Relaxed structures: Nb3Au on amorphous SiO2

The learned potential PET-MAD made the oxide and the electrode by melting and quenching. DFT then relaxed the atoms toward forces of 0.1 eV/Å.

A periodic stack of oxide and electrode (Au17Nb51O68Si34), relaxed in r2SCAN:
170
Lattice="10.5 0 0 0 10.5 0 0 0 25.0338" pbc="T T T"
O 9.097 2.686 0.328
Si 6.681 4.855 0.295
Si 3.904 5.957 0.543
O 5.545 9.623 0.595
O 8.124 9.822 0.714
Si 4.221 0.083 0.791
O 3.131 4.535 0.758
O 5.455 5.721 0.819
Si 0.399 7.116 0.811
O 9.272 7.144 0.835
O 0.797 5.55 0.944
O 2.982 9.592 1.078
O 1.04 2.864 1.21
Si 1.703 4.335 1.49
O 7.794 4.899 1.476
Si 10.03 2.369 1.603
O 3.427 7.008 1.66
Si 8.462 6.289 1.948
O 9.89 0.786 2.027
O 4.286 1.167 2.014
O 1.105 8.03 1.971
Si 8.428 0.03 2.144
Si 2.699 8.377 2.098
O 7.427 1.261 2.473
O 7.275 7.163 2.596
O 9.51 3.321 2.8
O 1.86 4.417 3.104
O 9.609 6.1 3.057
O 5.729 3.086 3.261
Si 4.541 1.921 3.438
O 8.179 9.48 3.372
O 3.341 8.864 3.511
Si 6.863 1.993 3.802
Si 7.389 8.131 3.872
O 3.165 2.404 4.155
O 5.616 1.046 4.407
Si 9.492 3.32 4.411
Si 1.96 3.486 4.424
O 5.86 8.25 4.408
Si 9.697 6.285 4.649
O 8.126 2.435 4.76
O 0.509 2.775 4.766
Si 4.233 8.287 4.761
O 0.732 6.645 4.982
O 3.51 6.838 5.029
O 8.501 7.452 4.968
O 9.267 4.767 5.132
O 2.238 4.535 5.651
Si 2.156 6.254 5.821
O 4.168 9.318 6.025
Au 0.529 10.181 6.447
Nb 8.352 8.911 7.032
Nb 5.864 9.974 7.27
Nb 8.924 1.053 7.675
Au 4.412 2.149 7.736
Nb 2.933 9.521 7.762
Au 9.766 6.325 7.904
Au 6.5 7.147 7.912
Nb 1.74 4.477 8.07
Nb 2.068 7.086 8.274
Nb 7.245 4.558 8.351
Nb 4.42 5.136 8.466
Nb 1.435 1.426 8.647
Nb 10.264 9.099 8.864
Nb 9.726 3.617 8.963
Nb 6.911 2.037 9.104
Nb 4.576 8.331 9.46
Nb 7.433 9.858 9.56
Nb 3.162 2.961 10.017
Nb 4.425 0.409 10.117
Nb 8.287 7.09 10.107
Nb 9.788 1.119 10.363
Nb 0.351 6.452 10.492
Nb 1.771 9.119 10.462
Nb 2.978 5.865 10.642
Au 5.852 6.213 10.658
Nb 5.437 3.562 10.948
Nb 8.15 4.17 11.13
Nb 0.703 3.759 11.391
Au 1.959 1.065 11.619
Nb 7.311 1.338 11.766
Nb 9.068 9.011 11.778
Nb 6.291 9.091 12.118
Nb 3.679 8.87 12.324
Au 3.212 3.724 12.791
Nb 4.678 1.143 12.896
Nb 9.847 6.08 12.95
Nb 7.289 6.613 13.05
Nb 0.867 8.931 13.139
Au 10.006 0.74 13.21
Nb 4.687 6.128 13.195
Nb 2.066 6.432 13.204
Au 9.216 3.278 13.503
Nb 6.278 3.664 13.564
Nb 7.471 0.824 14.268
Nb 2.014 1.448 14.322
Nb 8.341 8.416 14.805
Nb 5.613 8.883 14.827
Nb 1.112 4.205 14.956
Nb 2.897 9.326 15.023
Nb 8.743 5.357 15.299
Nb 3.941 3.696 15.419
Nb 4.847 1.261 15.495
Nb 0.785 6.976 15.49
Nb 6.286 5.988 15.661
Nb 3.641 6.51 15.833
Nb 0.093 9.873 15.826
Nb 10.005 1.908 15.943
Au 7.135 3.046 16.181
Nb 7.67 0.139 16.678
Nb 2.124 1.336 16.94
Au 9.319 7.268 17.302
Au 6.678 8.161 17.34
Au 10.041 4.336 17.411
Au 4.396 9.86 17.381
Au 2.241 4.688 17.462
Au 1.875 8.494 17.532
Au 5.064 4.645 17.706
O 7.368 0.447 18.623
O 9.533 1.573 19.398
O 1.931 1.621 19.49
Si 6.725 8.142 19.693
Si 7.982 1.244 19.845
O 4.593 2.153 19.915
O 6.193 6.605 19.905
O 7.171 2.627 20.144
Si 0.4 1.747 20.197
O 1.677 5.451 20.165
Si 3.184 1.805 20.611
O 5.891 9.222 20.726
Si 5.741 2.878 20.835
O 8.057 8.317 20.761
O 0.296 3.237 20.86
O 5.412 4.448 20.992
O 0.509 0.541 21.245
Si 1.548 4.183 21.247
O 7.92 0.419 21.265
Si 6.278 5.787 21.273
O 2.765 3.142 21.436
Si 1.833 6.496 21.45
O 3.325 7.052 21.515
O 3.398 0.583 21.632
O 7.792 5.318 21.631
Si 7.26 9.47 21.63
O 0.84 7.731 21.721
O 5.584 2.261 22.341
O 5.678 6.752 22.448
O 1.547 5.236 22.5
Si 0.37 0.298 22.824
Si 4.234 7.38 22.812
O 7.984 2.669 23.002
Si 8.572 5.554 23.027
O 9.214 7.005 23.013
Si 10.445 7.999 23.059
O 4.098 8.972 23.089
O 9.89 9.531 23.065
Si 3.334 10.4 23.104
O 7.055 9.302 23.257
O 10.449 1.737 23.424
O 9.694 4.421 23.404
O 1.761 10.29 23.437
Si 6.534 2.369 23.637
Si 9.368 2.878 23.783
O 7.418 5.604 24.131
O 3.685 6.58 24.106
O 3.942 0.758 24.357
O 0.824 7.698 24.391
O 6.677 1.04 24.474
O 6.112 3.465 24.748
Si 6.866 9.983 24.727

A periodic stack of oxide and electrode (Au17Nb51O68Si34), relaxed in r2SCAN:
170
Lattice="10.5 0 0 0 10.5 0 0 0 26.9578" pbc="T T T"
O 2.443 7.213 0.149
O 7.138 7.474 0.094
O 5.784 5.144 0.332
Si 3.686 8.191 0.501
Si 5.551 3.62 0.831
O 9.661 3.674 0.896
Si 0.501 4.587 0.999
Si 6.205 6.548 1.037
O 7.012 3.001 1.105
O 1.885 3.763 1.192
O 4.835 7.376 1.303
O 7.853 9.751 1.282
O 3.28 9.469 1.386
Si 8.468 3.048 1.808
O 2.793 1.484 1.99
O 4.473 3.61 2.053
O 8.889 1.547 2.161
Si 2.936 3.076 2.212
O 0.31 5.573 2.263
O 7.057 6.204 2.372
Si 8.615 10.497 2.479
Si 3.135 0.021 2.59
O 10.044 9.786 2.68
O 8.28 3.934 3.146
O 4.461 0.2 3.502
Si 7.736 5.387 3.606
O 1.988 9.969 3.571
O 2.537 3.486 3.721
Si 0.146 6.187 3.744
O 0.689 7.692 3.722
Si 0.565 9.275 3.811
O 7.754 10.376 3.824
O 9.069 6.152 4.162
O 6.551 5.159 4.694
O 5.329 7.543 4.731
O 1.149 5.436 4.778
O 0.579 1.739 4.901
Si 2.452 4.512 4.963
Si 4.526 0.375 5.118
O 3.869 5.264 5.136
Si 5.301 6.021 5.262
O 0.052 9.674 5.307
Si 7.384 0.072 5.383
O 6.017 0.977 5.455
O 3.28 1.325 5.572
Si 10.291 0.657 5.885
Si 1.856 1.965 5.944
O 4.343 9.483 5.888
O 7.04 9.108 5.99
O 8.694 0.818 6.085
Si 5.55 8.37 6.223
O 2.144 3.535 6.261
O 5.569 6.538 6.808
O 0.942 1.083 7.09
Au 4.538 1.398 8.357
Au 8.028 5.015 8.638
Au 5.429 9.129 8.585
Au 0.279 5.353 8.796
Nb 5.211 5.991 8.806
Au 0.655 8.513 8.755
Nb 2.936 4.329 9.049
Nb 9.612 2.651 9.252
Nb 1.157 1.039 9.388
Au 8.741 10.347 9.422
Nb 5.886 3.577 9.552
Au 3.007 7.295 9.597
Nb 8.659 7.458 9.868
Nb 3.177 10.023 10.16
Nb 6.361 0.781 10.521
Nb 3.682 2.247 10.761
Nb 1.229 3.626 11.004
Nb 0.641 6.752 11.1
Nb 8.829 4.116 11.19
Au 6.587 5.93 11.223
Nb 5.58 8.593 11.188
Nb 0.124 9.4 11.234
Nb 3.938 5.224 11.459
Nb 9.4 1.512 11.648
Nb 8.197 8.156 12.225
Nb 6.19 2.998 12.252
Au 2.852 8.28 12.345
Nb 1.753 0.803 12.476
Nb 4.433 0.306 12.883
Nb 6.982 0.07 13.279
Nb 3.398 3.097 13.266
Au 9.428 5.694 13.25
Au 1.935 5.587 13.392
Nb 0.512 3.156 13.742
Nb 5.326 7.815 13.687
Nb 6.853 5.306 13.836
Nb 0.41 7.981 13.78
Au 9.681 10.386 13.836
Nb 8.498 2.839 14.343
Au 2.598 9.589 14.816
Nb 4.492 4.914 14.925
Nb 5.997 2.262 15.001
Nb 8.023 7.953 14.983
Nb 3.405 1.684 15.517
Nb 5.431 9.716 15.573
Nb 10.277 5.74 15.734
Nb 0.704 1.138 15.754
Nb 2.525 7.025 15.79
Nb 2.145 4.163 15.967
Nb 8.179 0.489 16.149
Nb 7.43 4.689 16.411
Nb 5.836 6.867 16.367
Nb 10.387 8.79 16.417
Nb 9.94 3.236 16.947
Nb 4.763 3.502 17.421
Nb 2.637 10.478 17.476
Nb 5.486 0.862 17.671
Nb 8.83 6.807 17.696
Nb 7.351 9.024 17.726
Nb 7.451 2.306 18.039
Nb 3.577 5.969 18.034
Nb 10.238 0.428 18.101
Au 4.578 8.612 18.174
Nb 1.994 2.394 18.336
Nb 0.951 5.176 18.295
Au 1.782 8.054 18.36
Au 6.349 5.408 18.86
O 9.883 6.332 19.423
Au 3.934 3.988 19.911
Si 1.232 8.787 20.482
O 1.353 2.071 20.675
O 0.679 4.768 20.803
O 10.267 9.584 20.798
Si 10.373 6.226 20.947
O 2.294 9.916 21.188
O 0.903 7.397 21.402
O 9.483 2.856 21.483
Si 0.52 3.293 21.453
Si 1.917 0.877 21.748
O 6.89 2.686 21.969
O 9.142 6.051 21.972
O 8.52 0.458 22.122
Si 8.363 2.038 22.305
Si 9.901 10.132 22.284
O 3.085 1.728 22.502
O 3.943 7.083 22.489
O 6.789 7.217 22.512
O 0.617 0.636 22.724
O 3.561 4.453 22.903
O 1.153 3.406 22.953
Si 7.987 6.263 23.075
Si 5.367 7.485 23.243
Si 2.709 3.116 23.305
O 9.726 9.011 23.406
Si 6.913 3.343 23.496
O 7.267 4.892 23.483
Si 3.659 5.909 23.635
O 5.406 9.004 23.775
O 8.274 2.49 23.891
O 5.611 3 24.333
O 5.07 6.317 24.4
O 8.666 6.885 24.406
O 2.434 6.001 24.675
Si 9.627 8.14 24.757
O 3.044 2.812 24.853
O 4.524 0.659 25.008
Si 4.515 2.243 25.241
O 0.591 7.691 25.239
Si 5.163 9.704 25.211
Si 1.548 6.583 25.908
O 4.169 8.742 26.024
O 8.986 8.988 25.968
O 6.537 9.865 26.027
O 0.648 5.419 26.576
O 4.832 2.633 26.747
Si 7.634 9.005 26.84

A periodic stack of oxide and electrode (Au17Nb51O68Si34), relaxed in r2SCAN:
170
Lattice="10.5 0 0 0 10.5 0 0 0 27.8069" pbc="T T T"
O 5.248 1.781 0.46
Si 9.505 7.768 1.069
O 3.103 0.593 1.287
O 8.061 8.442 1.337
Si 6.584 9.082 1.336
O 0.082 8.797 1.657
O 9.829 6.365 1.824
Si 5.696 1.504 1.976
O 6.415 0.061 2.078
O 5.705 7.967 2.122
O 0.951 0.56 2.423
O 6.339 2.862 2.669
Si 2.518 0.988 2.8
O 1.91 6.039 2.82
Si 0.046 9.842 2.852
O 4.322 1.792 2.989
O 0.09 4.201 3.048
Si 0.306 5.792 2.981
O 4.05 4.488 3.063
O 9.025 10.274 3.299
Si 4.967 3.258 3.52
O 1.95 2.37 3.576
Si 5.604 7.483 3.643
Si 3.14 5.643 3.807
O 4.128 6.915 3.94
O 3.024 10.353 3.905
Si 0.494 2.986 4.039
O 9.628 2.11 4.122
O 6.715 6.396 4.189
O 0.679 9.175 4.197
O 10.405 6.514 4.376
Si 8.844 0.784 4.566
O 5.882 8.796 4.568
O 7.288 1.006 4.997
O 5.171 3.381 5.091
O 2.619 5.199 5.28
Si 3.341 10.282 5.48
O 0.689 3.493 5.557
O 4.555 0.854 5.718
Si 0.482 9.66 5.711
O 9.671 0.107 5.82
Si 7.105 6.261 5.78
Si 10.172 6.787 5.93
Si 6.136 0.852 6.15
O 8.572 6.812 6.143
O 7.049 4.714 6.221
Si 5.523 8.661 6.157
O 3.911 8.912 6.18
O 1.847 10.444 6.235
Si 5.827 3.707 6.538
Si 1.646 4.488 6.464
O 0.163 8.266 6.496
O 6.026 7.193 6.603
O 0.486 5.729 6.845
O 6.333 9.896 6.875
O 6.287 2.196 7.088
O 4.817 4.317 7.602
Nb 0.563 3.284 8.729
Nb 9.36 8.935 8.667
Nb 1.537 0.738 8.751
Au 8.692 1.574 8.782
Nb 3.253 3.196 8.776
Nb 10.244 5.968 9.336
Au 8.117 4.223 9.377
Nb 5.895 2.077 9.523
Au 7.096 7.05 9.518
Nb 1.463 8.283 9.566
Nb 5.199 4.905 9.707
Nb 7.02 9.9 10.104
Nb 3.767 0.482 10.287
Nb 2.377 5.111 10.414
Nb 9.932 0.15 10.536
Nb 4.065 7.794 10.584
Nb 1.552 2.272 11.031
Nb 9.381 7.786 11.061
Nb 7.728 2.317 11.606
Nb 1.689 9.791 11.63
Nb 9.983 4.453 11.68
Nb 7.109 5.161 11.736
Nb 4.347 2.963 11.812
Nb 6.285 7.912 12.048
Nb 1.363 6.817 12.14
Nb 5.55 0.312 12.18
Nb 4.113 5.774 12.531
Nb 8.399 9.72 12.77
Nb 10.109 1.507 13.126
Nb 1.656 4.026 13.147
Nb 3.624 8.671 13.194
Au 8.712 6.722 13.476
Nb 2.456 1.038 13.625
Au 6.04 3.801 13.845
Nb 0.613 8.593 13.981
Nb 8.842 3.753 14.201
Nb 7.345 1.252 14.256
Nb 5.615 6.638 14.53
Au 5.962 9.359 14.605
Nb 4.633 1.329 15.022
Nb 0.236 5.67 15.048
Nb 3.547 3.988 15.087
Nb 2.768 6.644 15.091
Au 0.786 2.817 15.445
Nb 8.492 8.601 15.625
Nb 0.251 10.354 15.653
Nb 3.023 9.309 15.924
Nb 7.638 5.699 15.951
Nb 8.964 1.536 16.388
Nb 6.832 3.182 16.464
Nb 2.58 1.224 16.842
Nb 0.316 7.593 16.933
Nb 6.334 0.31 17.002
Nb 4.804 5.443 17.015
Nb 5.902 8.138 17.109
Nb 9.567 4.453 17.3
Nb 1.933 4.61 17.296
Au 4.579 2.675 17.933
Au 3.061 7.359 17.934
Au 8.331 7.095 18.248
Nb 8.558 9.879 18.256
Au 0.352 2.207 18.407
Au 1.086 9.838 18.388
Au 4.119 10.01 18.515
Au 7.872 2.228 18.841
Au 6.844 4.849 18.825
Au 0.437 5.917 19.238
Au 3.64 4.999 19.432
O 8.206 10.057 20.212
Si 0.718 9.37 20.708
O 7.365 7.731 21.188
O 0.584 0.372 21.376
O 9.948 8.54 21.41
O 2.092 8.736 21.359
Si 8.381 9.017 21.42
O 4.749 8.281 21.723
O 3.079 6.336 21.928
O 5.632 5.777 21.956
Si 6.065 7.358 22.065
Si 3.201 7.95 22.167
O 1.345 2.566 22.49
O 3.661 3.91 22.599
Si 4.21 5.424 22.677
Si 0.828 1.057 22.782
O 7.938 9.607 22.898
Si 2.276 3.537 23.372
O 6.44 7.623 23.625
O 1.824 0.244 23.838
O 1.46 4.889 23.788
O 3.04 8.138 23.783
O 10.075 0.942 23.875
O 4.334 5.907 24.232
Si 7.272 8.887 24.196
O 2.666 2.8 24.756
Si 0.619 0.255 24.971
Si 3.57 7.152 24.963
O 10.409 6.537 25.124
O 6.231 9.79 25.082
O 8.413 8.319 25.186
Si 1.156 5.501 25.269
O 0.286 9.282 25.551
O 2.372 6.445 25.8
Si 9.864 7.942 25.753
O 4.45 8.033 25.989
O 0.884 1.374 26.135
Si 1.814 2.725 26.129
O 1.022 4.167 26.246
Si 5.196 9.437 26.293
O 4.1 0.115 26.605
O 2.904 2.48 27.297
O 9.751 7.6 27.317
O 6.067 9.242 27.643
Si 3.792 1.215 27.767
